Relaxed structures from a DFT study of the etch step (*Ge)2(*GeF)SiF + HF(g) → (*Ge)2SiF2 + *GeHF (HF breaking the Si-Ge dimer bond; Ge in place of three of the site's Si neighbours) on Si(100)-(2×1), with one F on each dimer atom

They can include metastable forms and reference structures, such as a clean host or a free molecule. Learned potentials proposed many of the starting structures, and made any amorphous part.

A slab (F9Ge3H17Si53), relaxed in r2SCAN+rVV10 with the first 32 atoms held:
82
Lattice="10.8715 0 0 0 10.8715 0 0 0 25" pbc="T T F"
H 0.806 0.806 6.004
H 6.24 0.804 6
H 1.912 1.912 6.004
H 7.35 1.914 6
H 3.523 3.523 6.004
H 8.957 3.522 6
H 4.63 4.63 6.004
H 10.068 4.632 6
H 0.804 6.24 6
H 6.241 6.241 6.004
H 1.914 7.35 6
H 7.348 7.348 6.004
H 3.522 8.957 6
H 8.959 8.959 6.004
H 4.632 10.068 6
H 10.066 10.066 6.004
Si 0 0 6.927
Si 5.436 0 6.927
Si 2.718 2.718 6.927
Si 8.154 2.718 6.927
Si 0 5.436 6.927
Si 5.436 5.436 6.927
Si 2.718 8.154 6.927
Si 8.154 8.154 6.927
Si 4.077 1.359 8.286
Si 9.513 1.359 8.286
Si 1.359 4.077 8.286
Si 6.795 4.077 8.286
Si 4.077 6.795 8.286
Si 9.513 6.795 8.286
Si 1.359 9.513 8.286
Si 6.795 9.513 8.286
Si 8.132 0.023 9.644
Si 5.455 2.7 9.647
Si 10.853 2.738 9.641
Si 2.705 5.45 9.649
Si 8.167 5.418 9.64
Si 0.022 8.135 9.641
Si 5.415 8.172 9.64
Si 2.737 10.852 9.641
Si 1.36 1.358 10.929
Si 4.086 4.076 10.949
Si 6.79 6.797 10.931
Si 9.514 9.516 10.925
Si 6.792 1.361 11.076
Si 9.507 4.077 11.058
Si 1.364 6.796 11.065
Si 4.075 9.51 11.064
Si 8.153 8.159 12.247
Si 10.869 0.004 12.255
Si 2.728 2.699 12.261
Si 5.447 5.441 12.275
Si 10.853 5.45 12.436
Si 8.158 2.722 12.463
Si 2.712 8.164 12.458
Si 5.44 10.853 12.461
Si 9.56 1.295 13.727
Si 3.993 1.351 13.729
Si 6.78 4.163 13.734
Si 9.453 6.857 13.707
Si 6.861 9.45 13.728
Si 1.289 9.561 13.72
Ge 1.382 4.019 13.751
Ge 4.141 6.772 13.803
Si 2.192 0.47 14.95
Ge 4.907 3.225 14.892
Si 10.362 8.65 14.922
Si 8.655 10.365 14.926
Si 0.478 2.175 14.96
Si 3.174 4.954 14.997
Si 7.698 5.945 14.972
Si 6.002 7.674 15.004
F 2.592 0.075 16.448
F 8.244 5.518 16.412
F 10.756 8.253 16.422
F 8.266 10.758 16.43
F 0.09 2.558 16.464
F 2.718 5.274 16.489
F 5.628 8.154 16.479
F 5.373 2.849 16.578
F 5.53 5.354 16.988
H 5.572 4.43 17.164

A slab (F9Ge3H17Si53), relaxed in r2SCAN+rVV10 with the first 32 atoms held:
82
Lattice="10.8715 0 0 0 10.8715 0 0 0 25" pbc="T T F"
H 0.806 0.806 6.004
H 6.24 0.804 6
H 1.912 1.912 6.004
H 7.35 1.914 6
H 3.523 3.523 6.004
H 8.957 3.522 6
H 4.63 4.63 6.004
H 10.068 4.632 6
H 0.804 6.24 6
H 6.241 6.241 6.004
H 1.914 7.35 6
H 7.348 7.348 6.004
H 3.522 8.957 6
H 8.959 8.959 6.004
H 4.632 10.068 6
H 10.066 10.066 6.004
Si 0 0 6.927
Si 5.436 0 6.927
Si 2.718 2.718 6.927
Si 8.154 2.718 6.927
Si 0 5.436 6.927
Si 5.436 5.436 6.927
Si 2.718 8.154 6.927
Si 8.154 8.154 6.927
Si 4.077 1.359 8.286
Si 9.513 1.359 8.286
Si 1.359 4.077 8.286
Si 6.795 4.077 8.286
Si 4.077 6.795 8.286
Si 9.513 6.795 8.286
Si 1.359 9.513 8.286
Si 6.795 9.513 8.286
Si 8.134 0.02 9.65
Si 5.461 2.693 9.645
Si 10.864 2.731 9.642
Si 8.16 5.421 9.638
Si 2.697 5.456 9.643
Si 0.015 8.139 9.643
Si 5.422 8.161 9.642
Si 2.733 10.865 9.638
Si 4.08 4.073 10.926
Si 9.512 9.513 10.942
Si 1.374 1.37 10.956
Si 9.503 4.071 11.034
Si 6.784 6.78 10.956
Si 4.082 9.522 11.034
Si 6.794 1.359 11.084
Si 1.356 6.798 11.063
Si 0.005 0.007 12.27
Si 2.753 2.733 12.284
Si 5.42 5.401 12.284
Si 8.147 8.149 12.27
Si 10.832 5.44 12.416
Si 2.714 8.194 12.416
Si 8.178 2.723 12.455
Si 5.43 10.848 12.455
Si 9.557 1.287 13.74
Si 3.996 1.365 13.725
Ge 1.351 4.009 13.739
Si 6.788 4.157 13.725
Ge 4.144 6.803 13.739
Si 9.469 6.852 13.726
Si 6.867 9.468 13.74
Si 1.301 9.556 13.726
Si 10.37 8.655 14.927
Si 8.671 10.354 14.945
Si 2.202 0.469 14.951
Si 0.472 2.161 14.971
Si 2.673 5.48 15.031
Si 7.685 5.951 14.951
Si 5.992 7.681 14.971
Ge 5.536 2.617 15.063
F 6.787 1.366 15.277
F 1.688 6.465 15.804
F 3.476 4.678 16.152
F 2.627 0.086 16.448
F 8.068 5.527 16.448
F 0.104 2.571 16.475
H 5.196 2.958 16.505
F 5.584 8.049 16.475
F 10.694 8.332 16.46
F 8.422 10.603 16.504

A slab (F9Ge3H17Si53), relaxed in r2SCAN+rVV10 with the first 32 atoms held:
82
Lattice="10.8715 0 0 0 10.8715 0 0 0 25" pbc="T T F"
H 0.806 0.806 6.004
H 6.24 0.804 6
H 1.912 1.912 6.004
H 7.35 1.914 6
H 3.523 3.523 6.004
H 8.958 3.522 6
H 4.63 4.63 6.004
H 10.068 4.632 6
H 0.804 6.24 6
H 6.241 6.241 6.004
H 7.348 7.348 6.004
H 1.914 7.35 6
H 3.522 8.958 6
H 8.959 8.959 6.004
H 4.632 10.068 6
H 10.066 10.066 6.004
Si 0 0 6.927
Si 5.436 0 6.927
Si 2.718 2.718 6.927
Si 8.154 2.718 6.927
Si 0 5.436 6.927
Si 5.436 5.436 6.927
Si 2.718 8.154 6.927
Si 8.154 8.154 6.927
Si 4.077 1.359 8.286
Si 9.513 1.359 8.286
Si 1.359 4.077 8.286
Si 6.795 4.077 8.286
Si 4.077 6.795 8.286
Si 9.513 6.795 8.286
Si 1.359 9.513 8.286
Si 6.795 9.513 8.286
Si 5.461 2.693 9.645
Si 10.864 2.731 9.642
Si 8.16 5.421 9.638
Si 2.698 5.456 9.643
Si 0.015 8.139 9.642
Si 5.423 8.161 9.642
Si 2.733 10.865 9.638
Si 8.133 0.021 9.65
Si 4.08 4.073 10.926
Si 9.512 9.514 10.941
Si 1.375 1.37 10.956
Si 9.502 4.071 11.034
Si 6.784 6.779 10.956
Si 4.084 9.523 11.034
Si 6.794 1.36 11.084
Si 1.356 6.798 11.062
Si 0.006 0.007 12.268
Si 2.753 2.734 12.285
Si 5.42 5.401 12.285
Si 8.147 8.148 12.268
Si 10.831 5.44 12.414
Si 2.714 8.195 12.414
Si 8.177 2.724 12.456
Si 5.43 10.849 12.456
Si 9.558 1.286 13.738
Si 3.997 1.367 13.728
Ge 1.348 4.011 13.738
Si 6.787 4.158 13.727
Ge 4.143 6.806 13.737
Si 9.469 6.852 13.724
Si 6.869 9.468 13.739
Si 1.302 9.557 13.724
Si 10.373 8.653 14.925
Si 8.673 10.353 14.945
Si 2.201 0.47 14.951
Si 0.471 2.162 14.97
Si 2.688 5.467 15.029
Si 7.684 5.953 14.951
Si 5.992 7.683 14.97
Ge 5.543 2.611 15.068
F 6.799 1.355 15.244
F 1.725 6.429 15.853
F 3.522 4.632 16.105
F 2.624 0.086 16.449
F 8.068 5.53 16.448
F 0.103 2.571 16.474
H 5.232 2.923 16.522
F 5.584 8.051 16.474
F 10.706 8.321 16.454
F 8.424 10.602 16.503
